Relaxed structures from a DFT study of N on O's site in amorphous Ga-Zn oxide (Ga:Zn = 1:5)

They can include metastable forms and reference structures, such as a clean host or a free molecule. Learned potentials proposed many of the starting structures, and made any amorphous part.

A periodic cell (Ga12O78Zn60), relaxed in r2SCAN:
150
Lattice="12.2873 0 0 0 12.2873 0 0 0 12.2873" pbc="T T T"
O 7.085 8.594 0.009
O 9.749 7.012 0.1
Zn 2.94 9.863 0.053
O 1.003 6.215 0.416
O 4.588 10.689 0.363
Zn 10.855 0.629 0.57
Zn 7.937 0.793 0.555
O 2.47 3.508 0.89
O 4.126 6.094 0.94
O 0.217 1.539 1.008
Zn 8.719 5.538 1.02
O 11.908 8.995 1.014
Zn 1.674 0.187 1.11
O 9.352 1.969 1.082
O 3.448 1.049 1.165
O 10.487 4.779 1.349
Zn 8.981 10.332 1.276
O 7.342 11.519 1.476
Zn 5.465 4.805 1.634
Zn 2.277 5.246 1.594
Zn 0.938 7.688 1.645
Zn 10.494 7.787 1.735
O 2.513 8.806 1.686
O 10.387 11.534 1.785
Zn 4.578 11.932 1.805
O 7.104 5.895 1.916
Zn 7.075 7.893 1.865
Zn 3.918 7.526 2.181
Zn 11.87 10.399 2.326
O 8.867 8.703 2.363
Zn 2.959 2.477 2.489
Zn 11.938 2.451 2.632
O 1.196 11.394 2.739
O 5.495 8.332 2.834
Zn 8.902 2.497 3.011
O 4.553 3.599 2.969
O 11.796 6.942 2.992
O 0.804 3.952 3.121
Zn 11.363 5.022 3.104
O 5.659 0.817 3.3
O 2.661 6.299 3.281
Zn 2.392 9.945 3.253
Ga 7.18 12.017 3.321
O 7.332 3.468 3.507
O 4.064 10.915 3.518
O 8.628 0.679 3.823
O 10.423 3.404 3.848
Zn 10.235 11.912 3.79
Zn 7.384 5.446 3.892
O 11.557 1.065 3.993
Ga 5.805 2.616 3.954
Ga 5.266 9.601 4.085
O 10.918 10.047 4.105
Zn 1.069 0.402 4.215
O 2.606 1.556 4.163
Zn 3.877 5.077 4.202
Zn 1.074 6.957 4.235
Zn 9.46 8.5 4.217
O 6.889 10.471 4.292
O 8.791 6.625 4.566
Zn 4.067 0.298 4.672
O 5.63 5.573 4.75
O 1.575 8.87 4.705
Zn 1.382 3.266 4.811
Zn 0.169 10.033 5.304
Ga 10.76 2.302 5.353
O 4.639 8.772 5.623
O 5.189 2.105 5.684
O 2.899 4.126 5.661
O 0.585 6.169 5.901
Zn 5.161 6.889 5.998
O 1.071 11.857 5.989
O 0.08 2.743 6.123
O 8.966 8.901 6.12
Zn 7.614 10.348 6.078
Zn 2.682 8.403 6.241
O 10.38 0.582 6.335
O 9.108 2.808 6.412
Zn 8.276 6.811 6.377
O 4.348 11.585 6.434
O 7.45 12.205 6.608
Ga 3.884 2.956 6.716
Zn 11.272 6.299 6.702
Zn 5.704 0.611 7.001
Zn 1.987 5.349 6.967
O 3.373 6.741 7.031
O 11.576 10.374 7.041
Ga 8.744 1.08 7.071
Ga 11.893 12.203 7.096
O 6.619 6.621 7.304
Zn 4.87 9.866 7.277
Zn 2.578 11.819 7.259
O 2.812 1.666 7.525
O 9.679 5.766 7.519
Ga 10.081 9.397 7.455
O 2.087 9.507 7.709
O 6.761 9.53 7.655
Zn 0.964 2.388 7.802
Ga 9.199 3.963 7.874
O 11.187 7.975 7.941
O 4.403 3.987 8.146
Zn 6.009 4.952 8.222
O 1.323 4.217 8.445
Zn 0.368 9.225 8.403
O 0.018 0.787 8.685
O 10.626 3.335 8.829
O 7.666 4.182 8.844
Zn 6.473 7.867 8.839
O 9.387 10.438 8.787
O 5.518 1.029 8.867
O 8.599 1.165 8.917
Zn 3.838 7.014 8.888
O 4.606 8.791 8.963
Zn 7.479 10.49 9.036
O 2.726 11.688 9.245
Zn 10.329 6.878 9.308
Zn 3.645 1.149 9.37
Zn 2.978 4.032 9.536
Zn 2.996 9.762 9.493
Zn 10.492 1.616 9.592
Zn 12.035 4.431 9.569
O 8.527 7.48 9.803
Ga 7.02 0.808 9.876
O 5.893 6.239 9.953
O 11.993 10.263 9.954
Zn 0.976 11.943 10.103
Zn 7.818 5.647 10.155
O 3.058 5.883 10.212
O 11.879 6.28 10.261
Ga 10.267 10.877 10.353
O 2.759 2.402 10.592
O 7.127 11.363 10.596
Zn 1.52 6.831 10.927
O 2.039 8.74 10.904
O 10.511 0.299 10.972
O 11.782 3.625 11.351
Zn 4.67 5.801 11.421
O 6.92 1.613 11.499
Zn 6.98 3.469 11.48
Ga 8.693 8.243 11.506
O 8.523 4.514 11.593
Zn 0.357 9.614 11.673
O 9.533 9.871 11.685
O 1.426 11.29 11.913
Zn 1.075 2.868 12.062
O 5.273 3.937 12.083
Zn 6.322 10.357 12.071
Zn 3.923 2.543 12.191
Zn 11.478 5.68 12.164
Zn 10.082 3.371 12.253

A periodic cell (Ga12O78Zn60), relaxed in r2SCAN:
150
Lattice="12.2873 0 0 0 12.2873 0 0 0 12.2873" pbc="T T T"
Zn 11.741 5.379 0.089
O 1.659 11.079 0.057
O 4.496 10.75 0.275
Zn 8.021 0.883 0.414
Zn 3.035 9.505 0.385
Zn 10.874 0.688 0.511
Zn 8.602 5.546 0.692
O 1.048 6.287 0.666
O 3.415 0.905 0.752
O 9.431 2.156 0.829
O 2.469 3.498 0.84
O 4.115 6.022 0.971
O 11.831 8.926 0.977
O 0.25 1.519 1.054
Zn 10.334 7.677 1.194
Zn 8.972 10.334 1.278
O 7.347 11.61 1.312
O 10.363 5.641 1.448
Zn 1.568 0.133 1.458
Zn 5.491 4.721 1.564
Zn 2.257 5.198 1.709
O 10.38 11.566 1.721
O 7.105 5.866 1.794
Zn 7.068 7.871 1.815
Zn 4.497 11.996 1.831
Zn 0.699 7.669 1.959
O 2.43 8.627 1.967
O 8.914 8.602 2.211
Zn 11.777 10.329 2.298
Zn 3.885 7.344 2.358
Zn 11.919 2.648 2.578
Zn 2.666 2.679 2.614
Zn 8.866 2.557 2.771
O 5.492 8.229 2.822
O 4.483 3.56 2.902
O 1.046 11.27 2.976
O 1.039 3.848 3.1
O 5.631 0.753 3.199
Ga 7.196 12.027 3.192
O 7.246 3.415 3.369
Zn 10.461 5.503 3.438
O 11.627 7.18 3.449
Zn 2.348 9.903 3.423
O 4.071 10.826 3.446
O 2.604 6.232 3.451
O 8.625 0.762 3.597
O 10.354 3.528 3.698
O 2.682 1.215 3.808
Ga 5.722 2.541 3.844
Zn 7.287 5.389 3.762
Zn 10.25 11.997 3.758
O 11.534 1.22 3.913
Zn 9.827 8.335 4.031
Ga 5.302 9.554 4.011
O 10.853 10.111 4.092
O 6.949 10.42 4.09
Zn 3.837 4.95 4.249
Zn 0.999 0.521 4.31
O 8.897 6.385 4.369
Zn 1.048 6.964 4.449
Zn 4.032 0.168 4.654
O 5.582 5.583 4.655
O 1.568 8.839 4.922
Zn 0.871 4.045 4.97
Ga 10.651 2.348 5.24
Zn 0.11 10.042 5.256
O 5.084 2.074 5.581
O 2.764 4.062 5.649
O 4.635 8.79 5.578
Zn 5.134 6.907 5.913
Zn 7.737 10.236 5.86
O 10.272 0.421 6.035
O 0.544 5.873 5.986
O 9.062 8.683 6.027
O 0.982 11.837 6.003
O 12.115 2.953 6.137
Zn 8.37 6.648 6.241
O 7.375 12.174 6.25
O 9.112 2.725 6.442
Zn 2.729 8.515 6.435
O 4.237 11.614 6.451
Ga 3.755 2.863 6.634
Zn 5.707 0.594 6.874
Ga 8.69 0.943 6.862
Zn 11.328 6.154 7.049
Ga 11.714 12.09 6.994
Zn 2.113 5.324 7.116
O 6.635 6.53 7.143
O 3.374 6.787 7.095
O 11.528 10.227 7.062
Zn 4.92 9.956 7.203
O 9.59 5.54 7.377
O 6.804 9.623 7.436
Zn 2.474 11.764 7.392
O 2.684 1.585 7.492
Ga 10.052 9.156 7.491
Zn 0.829 2.35 7.693
O 2.076 9.722 7.858
Ga 9.119 3.847 7.951
O 4.247 3.967 8.044
Zn 5.883 4.931 8.12
O 11.193 7.816 8.149
O 12.038 0.866 8.414
O 1.208 4.146 8.464
Zn 6.447 7.922 8.543
Zn 0.347 9.295 8.482
O 8.583 0.944 8.704
O 5.565 1.258 8.67
O 9.443 10.376 8.743
O 4.644 8.793 8.818
O 7.507 4.118 8.859
Zn 3.967 6.964 8.976
Zn 7.553 10.412 8.95
Zn 3.698 1.27 9.233
O 10.313 3.326 9.299
Zn 10.439 1.36 9.412
Zn 2.891 4.03 9.542
O 8.144 7.797 9.519
Zn 3.122 9.741 9.603
O 3.139 11.694 9.566
Ga 6.988 0.753 9.7
Zn 11.98 4.397 9.657
O 5.775 6.163 9.821
Zn 7.865 5.882 9.863
Zn 10.869 7.552 10.136
O 3.057 5.835 10.249
O 11.678 9.537 10.2
O 6.746 11.318 10.339
Ga 10.258 10.754 10.393
O 12.141 6.172 10.475
O 2.773 2.394 10.58
Zn 6.903 3.547 10.838
O 10.516 0.184 10.94
O 2.229 8.688 11.02
Zn 1.64 6.803 11.143
O 7.231 1.71 11.213
O 8.464 4.646 11.322
Ga 8.293 8.416 11.258
Zn 4.686 5.754 11.431
Zn 9.869 3.297 11.501
O 11.81 3.61 11.515
Zn 3.189 11.982 11.462
O 9.091 10.05 11.608
O 9.651 7.247 11.668
Zn 0.545 9.666 11.735
Zn 1.159 2.663 11.983
O 5.39 3.901 11.973
Zn 6.303 10.467 12.042
Zn 3.962 2.641 12.21
O 6.812 8.598 12.28

A periodic cell (Ga12NO77Zn60, charge +1), relaxed in r2SCAN:
150
Lattice="12.2873 0 0 0 12.2873 0 0 0 12.2873" pbc="T T T"
Zn 11.682 5.37 0.104
Zn 3.962 2.569 0.215
O 4.416 11.037 0.231
Zn 7.963 0.942 0.406
Zn 3.07 9.625 0.411
Zn 10.776 0.673 0.521
Zn 8.613 5.653 0.614
O 1.081 6.134 0.706
O 9.413 2.147 0.885
O 0.179 1.536 1.011
O 11.888 8.933 0.998
O 3.985 5.759 1.078
Zn 10.331 7.751 1.2
Zn 8.943 10.386 1.282
O 7.308 11.697 1.331
Zn 1.499 0.164 1.422
O 3.223 1.25 1.444
O 10.341 5.717 1.455
Zn 5.6 4.685 1.655
O 7.11 5.948 1.748
Zn 7.056 7.948 1.782
O 10.402 11.545 1.754
Zn 2.224 5.129 1.883
Zn 0.728 7.616 1.92
O 2.453 8.625 1.916
Zn 4.472 12.087 1.889
O 8.897 8.653 2.217
Zn 3.867 7.285 2.317
Zn 11.819 10.334 2.334
Zn 11.932 2.649 2.53
O 5.422 8.281 2.705
Zn 8.903 2.583 2.78
O 1.293 3.701 2.921
Zn 2.848 2.455 2.97
O 4.505 3.547 2.97
O 1.112 11.332 2.974
Ga 7.216 12.053 3.25
O 5.638 0.768 3.311
O 7.265 3.475 3.297
Zn 10.478 5.539 3.422
O 11.671 7.181 3.428
Zn 2.341 9.88 3.403
O 4.063 10.825 3.438
O 2.608 6.253 3.523
O 8.665 0.784 3.608
O 10.475 3.553 3.651
Zn 7.353 5.464 3.705
Zn 10.292 12.005 3.783
O 11.62 1.218 3.869
Ga 5.802 2.573 3.919
Zn 9.818 8.358 4.032
Ga 5.302 9.531 3.985
O 10.897 10.094 4.108
O 6.951 10.396 4.056
Zn 3.92 5.013 4.286
Zn 1.046 0.502 4.411
O 8.939 6.421 4.356
O 2.736 1.364 4.515
Zn 1.039 6.999 4.479
O 5.65 5.702 4.568
Zn 4.061 0.044 4.723
Zn 0.995 4.044 4.872
O 1.607 8.844 4.917
Ga 10.759 2.347 5.202
Zn 0.116 9.982 5.317
O 2.819 4.098 5.619
O 4.684 8.792 5.581
O 5.279 2.244 5.686
Zn 7.749 10.22 5.833
Zn 5.175 6.897 5.945
O 10.389 0.392 5.982
O 12.268 2.919 6.029
O 0.578 5.833 5.96
O 9.042 8.667 6.038
O 1.021 11.723 6.055
O 7.472 12.177 6.106
Zn 8.385 6.618 6.234
O 9.208 2.706 6.36
Zn 2.77 8.424 6.416
O 4.33 11.63 6.519
Ga 3.729 2.804 6.566
Zn 5.846 0.637 6.766
Ga 8.789 0.92 6.756
Zn 11.365 6.12 7.03
Ga 11.758 12.038 7.033
Zn 2.149 5.298 7.128
O 3.454 6.726 7.098
O 11.501 10.185 7.103
O 6.655 6.48 7.178
Zn 4.93 9.946 7.236
O 9.62 5.509 7.305
Zn 2.492 11.673 7.408
O 2.728 1.568 7.542
Ga 10.017 9.119 7.523
O 6.837 9.723 7.465
Zn 0.874 2.36 7.674
Ga 9.142 3.826 7.886
O 2.052 9.52 7.858
O 4.168 3.923 8.039
Zn 5.859 4.797 8.112
O 11.148 7.758 8.169
O 12.11 0.866 8.402
Zn 6.537 7.986 8.427
O 1.164 4.164 8.461
Zn 0.321 9.182 8.485
O 8.736 0.85 8.595
O 5.808 1.321 8.564
O 7.531 4.074 8.782
O 4.721 8.694 8.81
O 9.42 10.303 8.803
Zn 3.979 1.063 8.999
Zn 4.102 6.84 8.995
Zn 7.541 10.544 8.986
O 10.324 3.31 9.232
O 3.243 11.502 9.316
Zn 10.514 1.36 9.394
Zn 2.852 3.99 9.545
O 8.092 7.77 9.544
Ga 7.194 0.879 9.649
Zn 3.12 9.546 9.553
Zn 11.933 4.414 9.673
Zn 7.803 5.864 9.81
O 5.742 5.867 9.93
Zn 10.825 7.534 10.168
O 11.685 9.497 10.22
O 3.034 5.841 10.259
Ga 10.285 10.741 10.407
O 6.807 11.502 10.393
O 12.123 6.18 10.536
O 3.432 1.521 10.819
Zn 6.809 3.631 10.838
O 10.601 0.173 10.923
N 2.565 2.778 11.046
O 7.666 1.9 11.079
O 2.264 8.688 11.101
Zn 1.639 6.787 11.182
Zn 3.035 11.921 11.204
O 8.402 4.696 11.294
Ga 8.235 8.478 11.251
Zn 9.667 3.214 11.434
O 11.615 3.617 11.534
Zn 4.556 5.525 11.495
O 9.09 10.084 11.624
O 9.587 7.304 11.703
Zn 0.567 9.654 11.736
Zn 0.858 2.504 11.8
Zn 6.255 10.612 12.052
O 5.41 3.744 12.159
O 6.754 8.743 12.268
O 1.641 11.166 12.276

A periodic cell (Ga12NO77Zn60, charge +1), relaxed in HSE06:
150
Lattice="12.2873 0 0 0 12.2873 0 0 0 12.2873" pbc="T T T"
Zn 11.687 5.384 0.098
Zn 3.959 2.568 0.194
O 4.415 11.035 0.227
Zn 7.951 0.949 0.411
Zn 3.065 9.626 0.403
Zn 10.779 0.673 0.523
Zn 8.611 5.662 0.62
O 1.085 6.136 0.702
O 9.406 2.143 0.882
O 0.18 1.532 1.017
O 11.888 8.933 0.995
O 3.987 5.766 1.079
Zn 10.327 7.758 1.2
Zn 8.932 10.389 1.274
O 7.3 11.698 1.333
Zn 1.501 0.158 1.421
O 3.23 1.247 1.429
O 10.343 5.723 1.449
Zn 5.592 4.689 1.651
O 10.393 11.542 1.749
O 7.107 5.948 1.752
Zn 7.045 7.949 1.784
Zn 2.222 5.142 1.888
Zn 0.733 7.621 1.907
O 2.458 8.629 1.915
Zn 4.468 12.082 1.889
O 8.894 8.657 2.216
Zn 3.866 7.288 2.32
Zn 11.804 10.331 2.335
Zn 11.945 2.645 2.544
O 5.421 8.283 2.721
Zn 8.905 2.578 2.795
O 1.304 3.695 2.917
Zn 2.859 2.446 2.962
O 4.508 3.544 2.97
O 1.104 11.321 2.969
Ga 7.207 12.052 3.244
O 5.64 0.771 3.309
O 7.264 3.469 3.305
Zn 10.468 5.546 3.416
O 11.677 7.183 3.418
Zn 2.34 9.879 3.403
O 4.063 10.824 3.44
O 2.605 6.254 3.524
O 8.655 0.775 3.604
O 10.477 3.55 3.658
Zn 7.34 5.461 3.71
Zn 10.289 12.011 3.772
O 11.613 1.218 3.876
Ga 5.8 2.572 3.917
Zn 9.809 8.363 4.03
Ga 5.298 9.537 3.99
O 10.892 10.099 4.111
O 6.94 10.407 4.065
Zn 3.914 5.005 4.282
Zn 1.037 0.486 4.409
O 8.933 6.418 4.359
O 2.724 1.344 4.488
Zn 1.033 7 4.481
O 5.638 5.705 4.57
Zn 4.059 0.046 4.725
Zn 1.011 4.026 4.874
O 1.601 8.842 4.918
Ga 10.762 2.347 5.208
Zn 0.116 9.988 5.316
O 2.828 4.088 5.625
O 4.682 8.799 5.582
O 5.273 2.243 5.679
Zn 7.747 10.225 5.837
Zn 5.176 6.903 5.947
O 10.391 0.403 5.991
O 12.275 2.905 6.024
O 0.573 5.826 5.952
O 9.049 8.673 6.043
O 1.018 11.723 6.06
O 7.483 12.181 6.126
Zn 8.397 6.614 6.241
O 9.22 2.705 6.376
Zn 2.771 8.426 6.416
O 4.336 11.632 6.519
Ga 3.747 2.815 6.585
Zn 5.85 0.642 6.763
Ga 8.797 0.924 6.767
Zn 11.371 6.134 7.031
Ga 11.758 12.043 7.029
Zn 2.142 5.294 7.114
O 3.446 6.722 7.094
O 11.502 10.194 7.102
O 6.657 6.482 7.173
Zn 4.942 9.945 7.234
O 9.634 5.5 7.302
Zn 2.499 11.67 7.405
O 2.739 1.574 7.537
Ga 10.026 9.126 7.518
O 6.841 9.718 7.468
Zn 0.883 2.354 7.67
Ga 9.153 3.828 7.896
O 2.051 9.519 7.856
O 4.181 3.928 8.046
Zn 5.878 4.797 8.114
O 11.151 7.768 8.163
O 12.11 0.863 8.398
Zn 6.536 7.982 8.427
O 1.16 4.163 8.46
Zn 0.317 9.201 8.485
O 8.731 0.846 8.602
O 5.807 1.314 8.564
O 7.547 4.079 8.786
O 4.717 8.683 8.804
O 9.436 10.301 8.803
Zn 3.98 1.048 8.994
Zn 4.1 6.828 8.985
Zn 7.562 10.539 8.978
O 10.324 3.306 9.246
O 3.243 11.498 9.32
Zn 10.514 1.351 9.389
Zn 2.844 3.993 9.543
Zn 3.126 9.544 9.542
Ga 7.186 0.869 9.648
O 8.081 7.774 9.557
Zn 11.939 4.41 9.683
Zn 7.796 5.863 9.82
O 5.743 5.872 9.923
Zn 10.834 7.548 10.171
O 11.684 9.505 10.222
O 3.038 5.84 10.262
Ga 10.284 10.742 10.409
O 6.804 11.49 10.376
O 12.121 6.186 10.53
O 3.404 1.53 10.802
O 10.605 0.169 10.923
Zn 6.818 3.623 10.852
N 2.564 2.754 11.032
O 7.618 1.88 11.085
O 2.26 8.692 11.095
Zn 1.643 6.787 11.179
Zn 3.041 11.925 11.205
O 8.401 4.695 11.306
Ga 8.235 8.479 11.255
Zn 9.682 3.232 11.454
O 11.626 3.625 11.542
Zn 4.557 5.525 11.492
O 9.086 10.084 11.616
O 9.583 7.31 11.703
Zn 0.569 9.659 11.735
Zn 0.858 2.497 11.806
Zn 6.249 10.611 12.037
O 5.404 3.75 12.158
O 6.759 8.746 12.27
O 1.644 11.168 12.272

A periodic cell (Ga12O78Zn60), relaxed in r2SCAN:
150
Lattice="12.2873 0 0 0 12.2873 0 0 0 12.2873" pbc="T T T"
O 6.812 8.604 0.005
Zn 11.674 5.392 0.088
Zn 7.966 0.89 0.378
Zn 3.079 9.504 0.447
O 4.488 10.812 0.419
Zn 10.797 0.68 0.49
Zn 8.605 5.636 0.608
O 1.079 6.135 0.7
O 9.404 2.143 0.797
O 0.218 1.553 0.949
O 11.911 8.932 0.98
O 3.986 5.782 1.073
Zn 10.33 7.77 1.165
O 3.234 1.256 1.349
Zn 8.954 10.389 1.341
Zn 1.526 0.161 1.381
O 10.336 5.722 1.448
O 7.335 11.664 1.364
Zn 5.567 4.631 1.588
O 10.444 11.553 1.736
O 7.102 5.878 1.768
Zn 7.086 7.887 1.818
Zn 2.24 5.153 1.887
Zn 0.705 7.6 1.933
Zn 4.477 12.095 1.892
O 2.44 8.574 1.979
O 8.92 8.633 2.244
Zn 11.841 10.323 2.325
Zn 3.888 7.267 2.362
Zn 11.97 2.662 2.489
Zn 8.903 2.588 2.71
O 5.462 8.22 2.777
Zn 2.898 2.454 2.873
O 1.324 3.703 2.888
O 1.127 11.333 2.942
O 4.532 3.566 2.983
O 5.64 0.779 3.308
O 7.289 3.447 3.342
Ga 7.225 12.073 3.288
Zn 10.466 5.55 3.418
O 11.684 7.169 3.442
Zn 2.354 9.896 3.412
O 8.701 0.799 3.537
O 4.075 10.826 3.466
O 10.469 3.555 3.593
O 2.638 6.227 3.562
Zn 7.346 5.428 3.73
O 11.648 1.244 3.815
Zn 10.325 12.018 3.753
Ga 5.804 2.574 3.952
Ga 5.317 9.539 3.989
O 6.98 10.379 4.03
Zn 9.815 8.366 4.054
O 10.918 10.09 4.097
Zn 3.958 4.998 4.329
Zn 1.055 0.501 4.376
O 2.734 1.365 4.421
O 8.933 6.419 4.379
Zn 1.063 7.012 4.488
Zn 4.075 0.081 4.732
O 5.691 5.645 4.698
Zn 1.041 4.029 4.845
O 1.617 8.859 4.927
Ga 10.743 2.363 5.145
Zn 0.122 9.994 5.335
O 4.733 8.835 5.616
O 5.245 2.235 5.705
O 2.83 4.094 5.652
Zn 7.699 10.265 5.837
O 10.36 0.415 5.871
O 7.379 12.285 5.919
O 12.235 2.963 5.982
O 0.586 5.84 5.951
Zn 5.206 6.943 5.981
O 9.008 8.7 6.048
O 0.99 11.762 6.049
O 9.201 2.732 6.349
Zn 8.372 6.643 6.26
Zn 2.809 8.47 6.421
O 4.271 11.656 6.518
Ga 3.755 2.834 6.647
Ga 8.739 0.942 6.652
Zn 5.825 0.638 6.858
Zn 11.366 6.109 7.014
Ga 11.699 12.078 6.99
Zn 2.154 5.339 7.111
O 3.464 6.763 7.115
O 11.454 10.222 7.093
O 6.672 6.633 7.247
O 9.621 5.504 7.31
Zn 4.967 10.033 7.261
Zn 2.465 11.742 7.418
Ga 9.989 9.121 7.538
O 2.648 1.647 7.581
Zn 0.789 2.401 7.643
O 6.889 9.982 7.555
O 2.028 9.533 7.84
Ga 9.094 3.833 7.889
O 4.169 3.992 8.073
Zn 5.838 4.928 8.129
O 11.157 7.766 8.138
O 11.996 0.927 8.348
O 8.694 0.623 8.441
O 1.106 4.203 8.439
Zn 6.629 8.235 8.471
Zn 0.3 9.214 8.466
O 5.539 1.275 8.595
O 7.484 4.115 8.776
O 4.722 8.792 8.81
Zn 7.791 11.18 8.809
O 9.44 10.182 8.916
Zn 4.13 6.937 9.011
Zn 3.635 1.242 9.245
Zn 10.323 1.269 9.325
O 10.237 3.268 9.264
O 3 11.589 9.363
Zn 2.787 4.086 9.521
O 8.138 7.739 9.539
Zn 3.077 9.619 9.528
Zn 11.878 4.411 9.648
Zn 7.754 5.877 9.838
O 5.72 5.979 9.929
Zn 10.822 7.536 10.134
Ga 6.21 0.697 10.186
O 3.032 5.882 10.249
O 11.732 9.476 10.239
O 6.718 11.252 10.413
O 12.113 6.177 10.516
Ga 10.318 10.7 10.463
O 2.497 2.693 10.84
Zn 6.833 3.535 10.796
O 10.601 0.157 10.905
O 4.58 0.932 11.06
O 7.456 1.73 11.057
O 2.296 8.671 11.093
Zn 1.619 6.796 11.169
Ga 8.274 8.486 11.217
O 8.37 4.655 11.299
Zn 3.308 11.787 11.305
Zn 9.707 3.236 11.392
O 11.639 3.639 11.507
Zn 4.569 5.573 11.48
Zn 0.883 2.519 11.732
O 9.609 7.278 11.686
Zn 0.625 9.684 11.732
O 9.138 10.052 11.7
O 5.344 3.778 12.053
Zn 6.291 10.458 12.124
Zn 3.99 2.395 12.164
O 1.752 11.148 12.269

A periodic cell (Ga12O78Zn60), relaxed in HSE06:
150
Lattice="12.2873 0 0 0 12.2873 0 0 0 12.2873" pbc="T T T"
O 6.814 8.608 0.003
Zn 11.662 5.424 0.081
Zn 7.954 0.898 0.401
Zn 3.067 9.525 0.436
O 4.478 10.835 0.389
Zn 10.792 0.679 0.496
Zn 8.599 5.645 0.615
O 1.073 6.141 0.696
O 9.394 2.137 0.81
O 0.203 1.547 0.974
O 11.906 8.939 0.979
O 3.982 5.789 1.074
Zn 10.317 7.787 1.163
O 3.243 1.242 1.341
Zn 8.938 10.395 1.338
Zn 1.526 0.159 1.376
O 10.328 5.743 1.448
O 7.317 11.665 1.376
Zn 5.557 4.64 1.588
O 10.43 11.551 1.738
O 7.097 5.882 1.774
Zn 7.07 7.888 1.817
Zn 2.234 5.164 1.881
Zn 0.706 7.609 1.919
Zn 4.477 12.086 1.892
O 2.44 8.587 1.968
O 8.909 8.64 2.244
Zn 11.822 10.325 2.328
Zn 3.879 7.275 2.355
Zn 11.977 2.663 2.512
Zn 8.908 2.585 2.735
O 5.45 8.232 2.777
Zn 2.909 2.443 2.862
O 1.337 3.698 2.884
O 1.119 11.326 2.934
O 4.533 3.563 2.985
O 5.64 0.778 3.316
Ga 7.217 12.069 3.296
O 7.288 3.442 3.352
Zn 10.456 5.561 3.412
O 11.689 7.174 3.436
Zn 2.346 9.894 3.409
O 8.691 0.789 3.534
O 4.071 10.821 3.464
O 10.474 3.558 3.607
O 2.629 6.23 3.554
Zn 7.333 5.426 3.735
O 11.644 1.246 3.827
Zn 10.323 12.028 3.75
Ga 5.803 2.574 3.946
Zn 9.808 8.366 4.048
Ga 5.31 9.539 3.993
O 6.963 10.384 4.044
O 10.909 10.093 4.102
Zn 3.95 4.998 4.317
Zn 1.048 0.486 4.372
O 2.724 1.352 4.4
O 8.927 6.416 4.383
Zn 1.057 7.01 4.489
Zn 4.062 0.077 4.724
O 5.676 5.657 4.691
Zn 1.06 4.013 4.846
O 1.61 8.856 4.928
Ga 10.755 2.367 5.156
Zn 0.112 9.989 5.335
O 4.729 8.835 5.616
O 5.245 2.24 5.698
O 2.841 4.094 5.657
Zn 7.71 10.261 5.838
O 10.373 0.424 5.875
O 0.585 5.834 5.949
O 7.416 12.28 5.916
O 12.255 2.946 5.98
Zn 5.207 6.943 5.988
O 0.984 11.748 6.043
O 9.016 8.7 6.057
Zn 8.385 6.634 6.269
O 9.218 2.727 6.362
Zn 2.808 8.457 6.417
O 4.274 11.652 6.511
Ga 3.767 2.843 6.647
Ga 8.76 0.941 6.662
Zn 5.84 0.63 6.805
Zn 11.373 6.128 7.017
Ga 11.703 12.081 6.985
Zn 2.145 5.331 7.11
O 3.46 6.751 7.112
O 11.447 10.231 7.099
O 6.675 6.627 7.244
O 9.637 5.492 7.306
Zn 4.981 10.029 7.257
Zn 2.457 11.688 7.401
Ga 9.991 9.127 7.543
O 2.669 1.642 7.562
Zn 0.809 2.393 7.645
O 6.895 9.985 7.555
O 2.024 9.521 7.834
Ga 9.112 3.83 7.897
O 4.183 3.968 8.087
Zn 5.856 4.905 8.134
O 11.158 7.776 8.133
O 12.02 0.913 8.345
O 8.733 0.601 8.439
O 1.111 4.192 8.448
Zn 6.636 8.232 8.461
Zn 0.291 9.23 8.467
O 5.623 1.227 8.563
O 7.506 4.112 8.777
O 4.724 8.778 8.799
Zn 7.794 11.181 8.816
O 9.434 10.162 8.93
Zn 4.145 6.918 9
Zn 3.724 1.151 9.126
Zn 10.353 1.262 9.324
O 10.248 3.259 9.269
O 3.009 11.559 9.345
Zn 2.788 4.078 9.534
Zn 3.083 9.594 9.52
O 8.125 7.735 9.552
Zn 11.887 4.403 9.668
Zn 7.749 5.873 9.839
O 5.721 5.954 9.924
Zn 10.831 7.55 10.137
Ga 6.214 0.701 10.197
O 3.038 5.892 10.241
O 11.727 9.49 10.238
O 6.722 11.264 10.422
O 12.114 6.185 10.505
Ga 10.309 10.701 10.466
Zn 6.832 3.546 10.823
O 10.605 0.151 10.91
O 4.539 0.973 10.978
O 2.462 2.831 10.963
O 7.425 1.735 11.085
O 2.285 8.677 11.09
Zn 1.625 6.79 11.165
Ga 8.272 8.49 11.217
O 8.368 4.663 11.309
Zn 3.288 11.817 11.287
Zn 9.695 3.241 11.41
O 11.607 3.664 11.53
Zn 4.555 5.56 11.476
O 9.609 7.289 11.681
Zn 0.621 9.688 11.73
O 9.132 10.052 11.7
Zn 0.855 2.571 11.803
Zn 3.976 2.405 12.147
O 5.345 3.783 12.068
Zn 6.279 10.452 12.119
O 1.745 11.159 12.255
